Relaxed structures from a DFT study of interstitial H in amorphous In-Ga-Zn oxide (In:Ga:Zn = 1:3:2)

They can include metastable forms and reference structures, such as a clean host or a free molecule. Learned potentials proposed many of the starting structures, and made any amorphous part.

A periodic cell (Ga36HIn12O96Zn24, charge +1), relaxed in r2SCAN:
169
Lattice="12.777 0 0 0 12.777 0 0 0 12.777" pbc="T T T"
O 10.214 9.058 0.066
Ga 6.781 2.556 0.335
O 2.74 7.188 0.316
O 0.507 9.503 0.309
O 10.276 1.207 0.444
O 8.735 11.294 0.385
O 0.506 12.681 0.447
Ga 2.377 5.187 0.798
O 5.138 8.348 0.755
O 3.6 0.899 1.037
O 1.457 3.152 1.094
O 3.143 10.127 1.158
Zn 1.343 11.009 1.165
Zn 8.23 5.076 1.323
O 9.75 6.306 1.285
Ga 7.377 12.253 1.263
In 11.73 5.744 1.362
O 5.78 11.391 1.354
Zn 1.694 1.109 1.501
Ga 6.786 7.857 1.612
Ga 3.476 8.4 1.628
Zn 11.605 0.494 1.706
O 6.621 6.008 1.706
Zn 4.192 2.751 1.82
O 3.779 4.691 1.855
O 0.977 5.741 1.942
In 9.783 9.937 1.933
O 6.147 2.47 2.069
O 11.226 11.481 2.313
In 4.015 11.925 2.353
O 8.03 8.979 2.55
Ga 0.46 3.413 2.641
O 8.566 3.672 2.637
O 11.486 4.006 2.598
O 0.226 1.539 2.826
O 1.914 12.089 2.854
O 8.02 12.091 2.975
In 5.004 5.876 3.144
O 3.28 7.468 3.163
O 11.239 9.02 3.265
Ga 10.093 3.141 3.392
Ga 7.011 3.16 3.523
O 6.002 7.827 3.536
O 10.443 1.312 3.629
O 3.315 2.341 3.653
O 5.213 0.059 3.849
O 3.825 10.352 3.796
Ga 11.819 10.696 3.87
In 1.515 6.4 3.985
H 11.209 1.321 4.242
O 1.063 4.147 4.204
O 12.149 6.5 4.168
Ga 6.629 11.787 4.163
Zn 1.13 0.811 4.344
O 5.984 4.448 4.3
Zn 4.495 8.717 4.401
Ga 7.541 8.691 4.396
Zn 9.26 12.718 4.393
Ga 2.341 11.062 4.558
Ga 2.822 3.752 4.684
Ga 10.832 7.929 4.729
O 0.624 10.381 4.701
O 7.79 2.273 4.936
O 3.463 5.456 4.896
Zn 4.193 1.211 4.991
O 9.258 9.08 5.014
O 6.558 10.196 5.121
O 10.694 11.582 5.136
O 10.33 3.634 5.175
Ga 11.475 5.153 5.27
O 2.539 0.049 5.428
O 10.04 6.359 5.412
O 7.641 12.503 5.614
O 12.565 1.33 5.807
O 1.604 7.339 5.861
O 7.328 7.489 5.962
Ga 8.808 3.259 6.179
Zn 6.028 4.526 6.193
Zn 0.77 9.054 6.203
O 5.338 2.25 6.299
O 4.529 8.149 6.252
Ga 10.08 10.239 6.302
O 2.427 3.129 6.388
O 11.437 8.848 6.354
O 2.667 10.446 6.365
Ga 6.902 1.226 6.557
Ga 0.611 2.813 6.638
O 12.445 4.431 6.675
O 7.938 4.776 6.696
Ga 8.71 6.455 6.654
In 3.255 6.473 6.887
Ga 6.967 11.077 6.872
Ga 11.88 0.258 7.224
Ga 6.145 8.101 7.169
Ga 2.391 12.144 7.259
O 8.606 10.467 7.441
O 8.304 2.03 7.459
Ga 3.802 9.558 7.518
Zn 3.935 2.68 7.564
O 5.031 5.393 7.592
O 5.771 9.87 7.812
O 11.016 11.399 7.836
O 0.639 12.14 7.798
O 6.28 12.6 7.754
O 3.257 0.824 8.076
O 9.499 7.141 8.122
Zn 11.199 8.034 8.224
O 0.722 9.227 8.163
O 10.858 1.366 8.301
Zn 0.285 5.14 8.321
O 0.615 2.299 8.413
O 3.172 8.113 8.444
O 2.073 5.806 8.62
O 3.426 11.062 8.706
Ga 12.578 10.692 8.769
O 6.441 7.568 8.898
Zn 4.732 12.55 8.889
Ga 1.424 7.672 9.037
Zn 9.009 1.486 9.154
O 12.43 6.84 9.158
Ga 5.798 5.85 9.253
In 9.457 10.821 9.342
Zn 2.174 1.773 9.384
Ga 11.743 2.489 9.44
O 3.858 3.243 9.446
Zn 8.419 7.252 9.709
O 11.193 9.561 9.675
O 7.464 5.322 9.825
Zn 6.193 9.462 9.828
O 12.427 4.158 9.914
O 8.252 9.289 10.124
O 7.001 2.397 10.157
Zn 3.015 4.968 10.152
O 9.773 2.998 10.313
In 2.591 10.222 10.43
O 0.623 11.236 10.438
O 8.788 12.654 10.363
Ga 5.207 2.612 10.54
O 4.926 0.716 10.628
Ga 8.104 3.836 10.604
O 4.638 5.884 10.657
O 1.524 8.432 10.743
In 11.564 5.783 10.871
O 4.451 9.118 10.879
Zn 6.836 0.112 10.969
O 12.228 1.632 11.036
O 9.686 6.563 11.07
O 6.461 10.973 11.233
O 2.112 1.583 11.273
O 11.095 11.748 11.541
Ga 12.745 12.693 11.463
In 11.782 9.746 11.683
O 1.955 4.855 11.788
Zn 4.451 7.381 11.781
O 3.287 11.614 11.81
In 0.673 3.198 11.877
Ga 3.54 0.639 11.955
Zn 7.995 9.847 11.976
Ga 9.598 12.663 12.14
O 5.141 2.886 12.34
Zn 10.207 2.914 12.331
O 12.336 6.967 12.429
O 8.174 3.711 12.535
O 11.611 4.256 12.519
Ga 1.141 7.87 12.46
In 4.893 10.371 12.528
Ga 9.382 7.417 12.647
O 7.657 8.068 12.707
O 7.42 0.823 12.774

A periodic cell (Ga36HIn12O96Zn24, charge +1), relaxed in HSE06:
169
Lattice="12.777 0 0 0 12.777 0 0 0 12.777" pbc="T T T"
O 7.399 0.818 0.013
O 10.237 9.052 0.08
Ga 6.77 2.554 0.341
O 2.731 7.192 0.303
O 0.495 9.502 0.286
O 10.272 1.198 0.435
O 8.735 11.291 0.381
O 0.507 12.678 0.451
O 5.144 8.346 0.747
Ga 2.374 5.198 0.798
O 3.604 0.884 1.037
O 1.441 3.127 1.112
O 3.141 10.107 1.138
Zn 1.341 10.997 1.156
Zn 8.236 5.083 1.33
In 11.746 5.71 1.344
O 9.778 6.291 1.268
O 5.771 11.373 1.331
Ga 7.366 12.234 1.257
Zn 1.7 1.083 1.534
Ga 6.792 7.866 1.607
Ga 3.483 8.388 1.614
Zn 11.602 0.472 1.695
O 6.625 6.023 1.7
Zn 4.185 2.746 1.829
O 3.783 4.697 1.832
O 0.979 5.749 1.94
In 9.781 9.92 1.929
O 6.147 2.518 2.077
O 11.207 11.462 2.314
In 4.009 11.885 2.331
O 11.488 3.99 2.597
O 8.032 8.982 2.554
Ga 0.452 3.381 2.656
O 8.567 3.7 2.662
O 1.924 12.072 2.833
O 0.212 1.514 2.852
O 7.995 12.087 2.968
In 5.001 5.879 3.104
O 3.293 7.439 3.137
O 11.216 9.009 3.271
Ga 10.088 3.152 3.406
Ga 7.007 3.194 3.537
O 6.003 7.826 3.533
O 10.416 1.321 3.636
O 3.321 2.359 3.652
O 5.187 0.008 3.818
O 3.792 10.318 3.777
Ga 11.799 10.678 3.869
In 1.519 6.382 3.981
H 11.181 1.319 4.238
O 1.065 4.142 4.195
O 12.164 6.488 4.191
Ga 6.618 11.779 4.16
O 5.999 4.508 4.299
Zn 1.075 0.792 4.388
Zn 4.482 8.696 4.394
Ga 7.53 8.676 4.397
Zn 9.243 12.707 4.377
Ga 2.331 11.057 4.544
Ga 2.814 3.747 4.699
Ga 10.842 7.91 4.729
O 0.609 10.397 4.691
O 7.775 2.307 4.943
O 3.446 5.451 4.909
Zn 4.177 1.174 4.952
O 9.24 9.012 5.041
O 6.573 10.193 5.122
O 10.647 11.54 5.107
O 10.329 3.637 5.185
Ga 11.486 5.144 5.283
O 2.511 0.03 5.418
O 10.061 6.351 5.425
O 7.616 12.511 5.602
O 12.545 1.33 5.85
O 1.621 7.357 5.828
O 7.299 7.448 5.971
Ga 8.797 3.269 6.184
Zn 6.11 4.785 6.155
Zn 0.767 9.059 6.193
O 5.3 2.13 6.274
O 4.526 8.158 6.253
O 11.436 8.853 6.338
Ga 10.063 10.213 6.283
O 2.415 3.105 6.388
O 2.661 10.449 6.36
Ga 6.893 1.221 6.562
Ga 0.607 2.81 6.665
O 12.458 4.43 6.682
O 7.988 4.808 6.723
Ga 8.743 6.495 6.662
In 3.241 6.494 6.881
Ga 6.972 11.077 6.87
Ga 6.132 8.093 7.179
Ga 11.884 0.279 7.284
Ga 2.381 12.134 7.253
O 8.3 2.028 7.45
O 8.615 10.48 7.431
Zn 3.946 2.636 7.536
Ga 3.798 9.562 7.508
O 5.063 5.494 7.582
O 5.769 9.868 7.8
O 11.022 11.413 7.842
O 0.642 12.142 7.815
O 6.313 12.583 7.782
O 3.245 0.8 8.079
O 9.514 7.2 8.12
Zn 11.233 8.059 8.236
O 0.682 9.215 8.159
O 10.852 1.377 8.344
Zn 0.288 5.147 8.332
O 0.606 2.295 8.434
O 3.153 8.122 8.42
O 2.08 5.815 8.614
O 3.421 11.049 8.701
Ga 12.579 10.7 8.777
O 6.46 7.595 8.912
Zn 4.733 12.543 8.875
Ga 1.425 7.68 9.04
Zn 8.987 1.512 9.166
O 12.44 6.844 9.173
Ga 5.814 5.883 9.266
In 9.461 10.837 9.322
Zn 2.18 1.766 9.385
O 3.884 3.234 9.418
Ga 11.741 2.5 9.47
Zn 8.444 7.274 9.712
O 11.195 9.592 9.691
O 7.469 5.34 9.842
Zn 6.199 9.474 9.82
O 12.415 4.168 9.915
O 7.009 2.417 10.149
Zn 3.028 4.953 10.142
O 8.273 9.319 10.121
O 9.763 3.014 10.329
In 2.595 10.239 10.431
O 0.632 11.251 10.439
O 8.792 12.647 10.369
Ga 5.216 2.597 10.526
O 4.935 0.707 10.622
Ga 8.097 3.851 10.621
O 4.637 5.891 10.646
O 1.548 8.444 10.737
In 11.573 5.781 10.877
O 4.444 9.124 10.873
Zn 6.837 0.093 10.986
O 12.25 1.643 11.052
O 9.713 6.579 11.071
O 6.455 10.958 11.237
O 2.129 1.585 11.274
Ga 12.755 12.7 11.47
O 11.108 11.764 11.552
In 11.768 9.776 11.689
O 1.974 4.823 11.794
Zn 4.431 7.388 11.767
O 3.299 11.616 11.805
In 0.69 3.187 11.9
Ga 3.552 0.642 11.959
Zn 7.996 9.847 11.971
Ga 9.599 12.655 12.139
O 5.144 2.866 12.322
Zn 10.206 2.91 12.332
O 12.362 6.937 12.428
Ga 1.136 7.879 12.443
O 8.16 3.709 12.545
O 11.625 4.242 12.515
In 4.886 10.361 12.516
Ga 9.405 7.418 12.651
O 7.685 8.073 12.718

A periodic cell (Ga36HIn12O96Zn24, net moment 1 μB), relaxed in r2SCAN:
169
Lattice="12.777 0 0 0 12.777 0 0 0 12.777" pbc="T T T"
O 10.228 9.075 0.029
O 10.36 1.2 0.32
Ga 6.831 2.567 0.331
O 2.794 7.213 0.295
O 0.537 9.492 0.295
O 8.768 11.305 0.364
O 0.596 12.668 0.392
O 5.173 8.388 0.748
Ga 2.396 5.186 0.807
O 3.623 0.917 1.047
O 1.478 3.199 1.113
O 3.163 10.156 1.129
Zn 1.327 11.013 1.173
Zn 8.267 5.108 1.346
O 9.793 6.327 1.269
O 5.813 11.428 1.328
Ga 7.432 12.267 1.281
In 11.768 5.75 1.383
Zn 1.697 1.09 1.49
Ga 6.815 7.872 1.585
Ga 3.506 8.433 1.615
O 6.633 6.027 1.674
Zn 4.244 2.759 1.823
O 3.814 4.701 1.843
Zn 11.438 0.54 1.861
O 1.021 5.854 1.911
In 9.808 9.95 1.914
O 6.211 2.499 2.067
O 11.366 11.402 2.202
In 4.044 11.93 2.342
O 8.064 8.971 2.53
O 11.52 4.026 2.639
Ga 0.465 3.365 2.663
O 8.611 3.822 2.734
O 0.257 1.514 2.811
O 1.939 12.081 2.853
O 8.092 12.019 2.976
In 5.03 5.894 3.127
O 3.319 7.487 3.144
O 10.211 1.265 3.224
O 11.248 8.97 3.233
Ga 10.127 3.044 3.36
Ga 7.06 3.208 3.525
O 6.032 7.832 3.524
O 3.406 2.367 3.647
O 5.259 0.032 3.845
O 3.849 10.344 3.772
Ga 11.867 10.642 3.805
In 1.549 6.408 3.965
O 12.179 6.476 4.147
Ga 6.696 11.775 4.15
O 1.127 4.16 4.168
O 5.995 4.471 4.299
Zn 9.351 0.087 4.418
Zn 1.061 0.767 4.365
Zn 4.527 8.722 4.394
Ga 7.566 8.668 4.38
Ga 2.371 11.064 4.542
Ga 2.88 3.765 4.667
Ga 10.863 7.882 4.707
O 0.663 10.349 4.668
O 7.772 2.288 4.949
O 3.493 5.482 4.88
Zn 4.227 1.196 4.972
O 9.276 8.987 5.022
O 10.693 11.478 5.023
O 6.602 10.181 5.113
O 10.378 3.564 5.155
Ga 11.501 5.093 5.213
O 2.556 0.054 5.411
O 10.078 6.31 5.399
O 7.674 12.502 5.606
H 10.113 0.984 5.743
O 1.632 7.34 5.845
O 12.67 1.333 5.869
O 7.33 7.443 5.952
Ga 8.857 3.234 6.16
Zn 6.086 4.564 6.186
O 4.553 8.158 6.242
Zn 0.788 9.046 6.183
Ga 10.101 10.207 6.248
O 5.357 2.225 6.294
O 11.469 8.822 6.328
O 2.488 3.173 6.384
O 2.702 10.46 6.353
Ga 6.931 1.225 6.543
Ga 0.683 2.831 6.649
O 12.49 4.433 6.647
Ga 8.746 6.442 6.632
O 7.991 4.755 6.696
In 3.281 6.476 6.873
Ga 7.004 11.075 6.858
Ga 11.903 0.276 7.226
Ga 6.17 8.093 7.16
Ga 2.416 12.157 7.246
O 8.645 10.45 7.41
O 8.331 2.025 7.46
Ga 3.828 9.565 7.51
Zn 3.98 2.683 7.556
O 5.079 5.429 7.577
O 5.803 9.869 7.797
O 11.052 11.402 7.788
O 0.671 12.153 7.81
O 6.314 12.592 7.75
O 3.285 0.831 8.076
O 9.522 7.144 8.101
O 0.76 9.23 8.141
Zn 11.225 8.029 8.199
O 10.907 1.367 8.342
Zn 0.304 5.152 8.3
O 0.683 2.35 8.43
O 3.204 8.113 8.431
O 2.1 5.81 8.61
Ga 12.612 10.694 8.747
O 3.456 11.066 8.698
O 6.468 7.583 8.899
Zn 4.764 12.553 8.884
Ga 1.455 7.678 9.027
O 12.459 6.849 9.144
Zn 9.041 1.515 9.159
Ga 5.823 5.865 9.253
In 9.5 10.83 9.306
Zn 2.227 1.793 9.395
Ga 11.807 2.505 9.443
O 3.932 3.277 9.425
O 11.227 9.557 9.639
Zn 8.451 7.266 9.692
O 7.49 5.343 9.827
Zn 6.225 9.474 9.813
O 12.46 4.18 9.912
Zn 3.042 4.972 10.149
O 8.295 9.302 10.099
O 7.053 2.424 10.161
O 9.812 3.031 10.307
O 8.804 12.657 10.329
In 2.615 10.239 10.432
O 0.647 11.222 10.429
Ga 5.257 2.627 10.533
O 4.979 0.733 10.615
Ga 8.148 3.866 10.61
O 4.66 5.901 10.651
O 1.553 8.434 10.735
In 11.598 5.79 10.872
O 4.476 9.135 10.866
Zn 6.869 0.112 10.97
O 12.328 1.632 11.009
O 9.715 6.564 11.052
O 6.502 10.972 11.213
O 2.233 1.695 11.281
O 11.103 11.722 11.469
Ga 12.739 12.674 11.467
In 11.822 9.729 11.657
O 1.979 4.882 11.787
Zn 4.458 7.402 11.769
O 3.353 11.65 11.769
In 0.719 3.205 11.89
Ga 3.593 0.672 11.964
Zn 8.043 9.852 11.955
Ga 9.626 12.655 12.095
O 5.187 2.886 12.337
Zn 10.242 2.935 12.32
O 12.354 6.983 12.418
O 8.22 3.733 12.544
O 11.652 4.265 12.527
Ga 1.175 7.859 12.458
In 4.931 10.394 12.512
Ga 9.417 7.423 12.628
O 7.688 8.07 12.678
O 7.457 0.829 12.775

A periodic cell (Ga36HIn12O96Zn24, net moment 1 μB), relaxed in HSE06:
169
Lattice="12.777 0 0 0 12.777 0 0 0 12.777" pbc="T T T"
O 7.42 0.826 0.017
O 10.254 9.069 0.056
O 10.341 1.194 0.325
Ga 6.815 2.569 0.342
O 2.779 7.204 0.281
O 0.523 9.483 0.276
O 8.765 11.304 0.355
O 0.623 12.655 0.382
O 5.177 8.373 0.735
Ga 2.387 5.18 0.8
O 3.63 0.899 1.041
O 1.466 3.174 1.123
O 3.165 10.123 1.103
Zn 1.34 10.996 1.147
O 9.82 6.308 1.253
O 5.801 11.394 1.3
Ga 7.41 12.243 1.265
Zn 8.274 5.109 1.354
In 11.781 5.709 1.365
Zn 1.701 1.055 1.522
Ga 6.821 7.877 1.576
Ga 3.511 8.408 1.594
O 6.64 6.039 1.663
Zn 4.232 2.746 1.83
O 3.815 4.699 1.815
Zn 11.394 0.547 1.89
O 1.021 5.833 1.914
In 9.795 9.943 1.913
O 6.206 2.558 2.082
O 11.318 11.404 2.224
In 4.037 11.88 2.311
O 8.064 8.966 2.537
O 11.521 4.006 2.637
Ga 0.462 3.343 2.671
O 0.25 1.494 2.831
O 8.609 3.847 2.764
O 1.953 12.058 2.821
O 8.056 11.998 2.956
In 5.023 5.891 3.073
O 3.33 7.449 3.113
O 11.212 8.975 3.25
O 10.2 1.284 3.264
Ga 10.116 3.058 3.386
Ga 7.052 3.247 3.549
O 6.029 7.825 3.521
O 3.407 2.38 3.648
O 3.809 10.307 3.753
Ga 11.831 10.641 3.817
O 5.234 12.75 3.799
In 1.553 6.382 3.961
Ga 6.681 11.759 4.146
O 1.125 4.146 4.168
O 12.194 6.462 4.162
O 6.018 4.553 4.302
Zn 9.322 0.047 4.384
Zn 1.005 0.764 4.407
Ga 7.547 8.648 4.378
Zn 4.506 8.696 4.381
Ga 2.352 11.062 4.52
Ga 2.873 3.754 4.688
Ga 10.878 7.865 4.706
O 0.636 10.382 4.663
Zn 4.202 1.139 4.922
O 3.47 5.474 4.893
O 7.757 2.328 4.965
O 10.635 11.45 5.022
O 9.242 8.9 5.065
O 6.617 10.172 5.116
O 10.372 3.574 5.177
Ga 11.516 5.084 5.228
O 2.512 0.034 5.396
O 10.11 6.306 5.417
O 7.65 12.504 5.591
H 10.271 1.084 5.69
O 1.646 7.364 5.804
O 12.64 1.336 5.914
O 7.283 7.365 5.969
Zn 6.222 4.977 6.117
Ga 8.835 3.257 6.177
O 4.546 8.169 6.238
Zn 0.786 9.059 6.169
Ga 10.073 10.169 6.232
O 5.303 2.041 6.267
O 11.466 8.832 6.307
O 2.688 10.461 6.343
O 2.477 3.144 6.39
Ga 6.926 1.212 6.547
Ga 8.802 6.504 6.65
Ga 0.679 2.829 6.678
O 12.509 4.435 6.655
O 8.062 4.809 6.744
In 3.262 6.501 6.863
Ga 7.01 11.071 6.858
Ga 6.144 8.073 7.179
Ga 2.404 12.148 7.236
Ga 11.907 0.288 7.292
O 8.654 10.459 7.405
O 8.323 2.026 7.453
Zn 4.003 2.631 7.52
Ga 3.824 9.572 7.493
O 5.125 5.576 7.562
O 5.799 9.861 7.782
O 11.058 11.415 7.816
O 0.674 12.15 7.825
O 6.366 12.566 7.795
O 3.27 0.803 8.078
O 9.546 7.233 8.105
O 0.705 9.209 8.134
Zn 11.277 8.067 8.217
Zn 0.309 5.156 8.316
O 10.897 1.378 8.377
O 3.18 8.128 8.402
O 0.67 2.345 8.452
O 2.11 5.817 8.598
O 3.453 11.052 8.687
Ga 12.613 10.699 8.763
O 6.498 7.617 8.924
Zn 4.769 12.547 8.862
Ga 1.456 7.684 9.029
Zn 9.015 1.537 9.169
O 12.473 6.848 9.164
Ga 5.847 5.904 9.27
In 9.507 10.847 9.292
Zn 2.234 1.785 9.388
O 3.964 3.268 9.387
Ga 11.798 2.512 9.471
Zn 8.48 7.298 9.7
O 11.232 9.585 9.667
O 7.499 5.361 9.849
Zn 6.232 9.492 9.802
O 12.441 4.187 9.909
Zn 3.056 4.952 10.133
O 8.319 9.337 10.101
O 7.059 2.44 10.156
O 9.801 3.045 10.322
O 8.812 12.652 10.341
In 2.622 10.251 10.425
O 0.661 11.233 10.428
Ga 5.263 2.612 10.52
O 4.982 0.725 10.607
Ga 8.138 3.877 10.628
O 4.659 5.904 10.636
O 1.58 8.443 10.726
In 11.605 5.785 10.879
O 4.469 9.135 10.855
Zn 6.869 0.099 10.983
O 12.34 1.638 11.025
O 9.745 6.587 11.056
O 6.492 10.96 11.213
O 2.245 1.692 11.273
O 11.123 11.738 11.485
Ga 12.759 12.68 11.471
In 11.806 9.759 11.671
O 1.995 4.844 11.784
Zn 4.438 7.403 11.753
O 3.362 11.644 11.763
In 0.733 3.186 11.908
Zn 8.039 9.855 11.95
Ga 3.597 0.668 11.962
Ga 9.635 12.647 12.095
O 5.19 2.876 12.319
Zn 10.236 2.929 12.321
O 12.382 6.945 12.421
Ga 1.17 7.864 12.435
O 11.665 4.246 12.521
In 4.922 10.376 12.493
O 8.206 3.728 12.555
Ga 9.441 7.426 12.637
O 7.717 8.078 12.689

A periodic cell (Ga36HIn12O96Zn24, charge -1), relaxed in r2SCAN:
169
Lattice="12.777 0 0 0 12.777 0 0 0 12.777" pbc="T T T"
O 7.39 0.855 0.011
O 10.182 9.1 0.087
O 10.34 1.204 0.336
O 2.776 7.22 0.279
O 0.537 9.51 0.267
O 8.751 11.333 0.304
O 0.697 12.659 0.334
Ga 6.8 2.59 0.364
O 5.155 8.384 0.729
Ga 2.389 5.185 0.807
O 3.642 0.903 1.046
O 1.492 3.205 1.132
O 3.165 10.161 1.121
Zn 1.335 11.016 1.162
O 9.778 6.319 1.292
O 5.814 11.4 1.286
Ga 7.418 12.271 1.254
Zn 8.261 5.093 1.386
Zn 1.708 1.074 1.49
In 11.756 5.767 1.464
Ga 6.793 7.869 1.563
Ga 3.489 8.436 1.594
O 6.622 6.028 1.666
Zn 4.231 2.745 1.815
O 3.805 4.694 1.844
Zn 11.37 0.531 1.914
O 1.026 5.861 1.905
In 9.699 10.051 1.949
O 6.201 2.565 2.112
O 11.395 11.374 2.144
In 4.072 11.907 2.339
O 8.022 8.943 2.538
Ga 0.46 3.34 2.676
O 11.518 4.004 2.695
O 0.247 1.49 2.782
O 8.62 3.838 2.8
O 1.961 12.084 2.837
O 8.157 11.898 2.895
In 5.018 5.886 3.106
O 3.293 7.5 3.123
O 11.144 8.9 3.161
O 10.17 1.235 3.275
Ga 10.117 3.009 3.418
O 5.996 7.806 3.535
Ga 7.065 3.222 3.59
O 3.421 2.335 3.656
Ga 11.872 10.529 3.717
O 5.354 0.005 3.774
O 3.857 10.353 3.79
In 1.551 6.389 3.952
O 12.165 6.425 4.071
Ga 6.802 11.761 4.121
O 1.175 4.141 4.157
O 6.031 4.534 4.337
Zn 1.119 0.82 4.351
Ga 7.523 8.618 4.375
Zn 4.487 8.705 4.379
O 0.684 10.209 4.525
Ga 2.341 11.041 4.512
Zn 9.533 0.1 4.647
Ga 2.942 3.766 4.656
Ga 10.853 7.825 4.657
O 3.512 5.505 4.841
Zn 4.268 1.1 4.929
O 10.635 11.251 4.902
O 7.789 2.311 5.009
O 9.208 8.789 5.101
O 6.624 10.166 5.095
O 10.394 3.527 5.21
Ga 11.524 5.05 5.204
O 2.583 0.014 5.383
O 10.113 6.262 5.404
O 7.712 12.485 5.609
O 0.032 1.439 5.84
O 1.6 7.305 5.834
O 7.224 7.29 5.979
H 10.351 0.647 6.108
Zn 6.276 5.058 6.123
Ga 8.862 3.253 6.227
O 4.508 8.165 6.231
Zn 0.777 9.037 6.161
Ga 10.08 10.106 6.24
O 5.332 2.005 6.282
O 11.479 8.76 6.264
O 2.578 10.427 6.34
O 2.583 3.289 6.408
Ga 6.97 1.196 6.57
Ga 0.784 2.889 6.644
O 12.554 4.475 6.638
Ga 8.821 6.529 6.648
O 8.095 4.817 6.784
Ga 6.995 11.049 6.842
In 3.244 6.469 6.869
Ga 11.68 0.335 7.014
Ga 6.109 8.066 7.185
Ga 2.315 12.184 7.217
O 8.597 10.342 7.382
O 8.331 2.039 7.517
Zn 4.057 2.661 7.519
Ga 3.778 9.585 7.468
O 5.118 5.574 7.567
O 0.522 12.17 7.619
O 5.753 9.861 7.769
O 10.964 11.325 7.757
O 6.375 12.548 7.804
O 3.24 0.831 8.055
O 9.547 7.264 8.114
O 0.638 9.205 8.13
Zn 11.296 8.084 8.223
Zn 0.292 5.143 8.339
O 10.984 1.348 8.445
O 0.798 2.482 8.447
O 3.145 8.148 8.409
O 2.094 5.821 8.619
O 3.411 11.087 8.644
Ga 12.562 10.758 8.689
Zn 4.746 12.566 8.829
O 6.473 7.624 8.934
Ga 1.421 7.689 9.03
Zn 9.129 1.551 9.187
O 12.448 6.833 9.192
Ga 5.83 5.903 9.283
In 9.471 10.822 9.26
Zn 2.312 1.851 9.408
Ga 11.952 2.479 9.435
O 3.976 3.306 9.387
Zn 8.464 7.3 9.707
O 11.219 9.587 9.685
Zn 6.213 9.513 9.789
O 7.485 5.369 9.862
O 12.446 4.186 9.959
Zn 3.034 4.972 10.141
O 8.283 9.322 10.101
O 7.029 2.435 10.211
O 0.686 11.308 10.308
O 8.827 12.666 10.329
O 9.773 3.073 10.369
In 2.594 10.258 10.392
O 4.957 0.742 10.591
Ga 5.237 2.635 10.558
Ga 8.118 3.879 10.651
O 4.642 5.911 10.656
O 1.551 8.446 10.729
O 4.454 9.148 10.839
Zn 6.879 0.153 10.944
In 11.572 5.781 10.923
O 12.366 1.642 11.042
O 9.71 6.603 11.081
O 6.483 11 11.175
O 2.282 1.762 11.29
Ga 0.015 12.67 11.438
O 11.16 11.737 11.503
In 11.76 9.722 11.697
O 3.339 11.652 11.742
O 1.98 4.89 11.787
Zn 4.425 7.423 11.752
In 0.719 3.217 11.925
Zn 8.023 9.866 11.942
Ga 3.59 0.669 11.961
Ga 9.666 12.66 12.069
Zn 10.24 2.942 12.333
O 5.152 2.899 12.365
Ga 1.153 7.867 12.444
O 12.331 6.996 12.454
In 4.916 10.404 12.475
O 8.184 3.754 12.59
O 11.651 4.274 12.585
Ga 9.405 7.441 12.672
O 7.668 8.08 12.668
